Relaxed point defects in RaTaO3 (Pm-3m)

Each is one defect in a periodic cell, named by the atoms that it adds and removes. Nearby atoms may have rearranged, and its site needn't be the most stable one. Unless it was free, the lattice is the bulk crystal's, which may come from another functional.

One O vacancy (O35Ra12Ta12), relaxed in r2SCAN:
59
Lattice="4.1353 8.2707 4.1353 4.1353 4.1353 -8.2707 -8.2707 4.1353 4.1353" pbc="T T T"
Ra 2.068 6.203 -6.203
Ta 0.007 4.137 -4.135
O 2.073 4.143 -4.143
O 0.003 6.21 -4.135
O 4.141 6.198 -4.136
Ta 0.035 8.269 -4.135
O 2.097 8.268 -4.138
Ta 4.14 8.272 -4.135
O 4.135 10.338 -4.135
O 0 4.135 -2.068
Ra -2.067 6.214 -2.077
Ra 2.07 6.2 -2.066
O -4.136 8.271 -2.075
O 0.001 8.269 -2.077
O 4.14 8.271 -2.066
Ra -2.067 10.328 -2.076
Ra 2.07 10.341 -2.067
Ra 6.2 10.337 -2.063
O 0 12.406 -2.068
O 4.129 12.406 -2.063
O -0.003 2.061 0
Ta -4.128 4.134 0.001
O -2.073 4.127 0.007
Ta -0.007 4.134 0
O 2.073 4.142 -0.001
O -4.135 6.203 0
O -0.001 6.206 -0.002
Ta -4.143 8.272 -0.001
O -2.071 8.269 0.005
Ta 0.007 8.269 0.002
O 2.068 8.271 0
Ta 4.129 8.272 -0.002
O 0.001 10.336 0
O 4.136 10.335 0.002
O -2.054 12.414 0.006
Ta 0 12.407 0.003
O 2.062 12.399 0.001
O -0.002 14.479 0.001
O -4.134 4.135 2.075
O 0.007 4.135 2.063
Ra -6.204 6.192 2.077
Ra -2.065 6.205 2.063
Ra 2.065 6.2 2.067
O -4.138 8.27 2.072
O -0.004 8.27 2.066
O 4.134 8.272 2.077
Ra -2.068 10.338 2.068
Ra 2.066 10.341 2.066
O 0.003 12.406 2.063
O -4.134 6.197 4.135
Ta -4.135 8.27 4.132
O -2.081 8.263 4.13
Ta -0.005 8.27 4.135
O 2.039 8.273 4.138
Ta 4.101 8.272 4.135
O -4.136 10.341 4.136
O -0.006 10.343 4.136
O -2.064 12.408 4.131
Ra -2.068 10.349 6.212
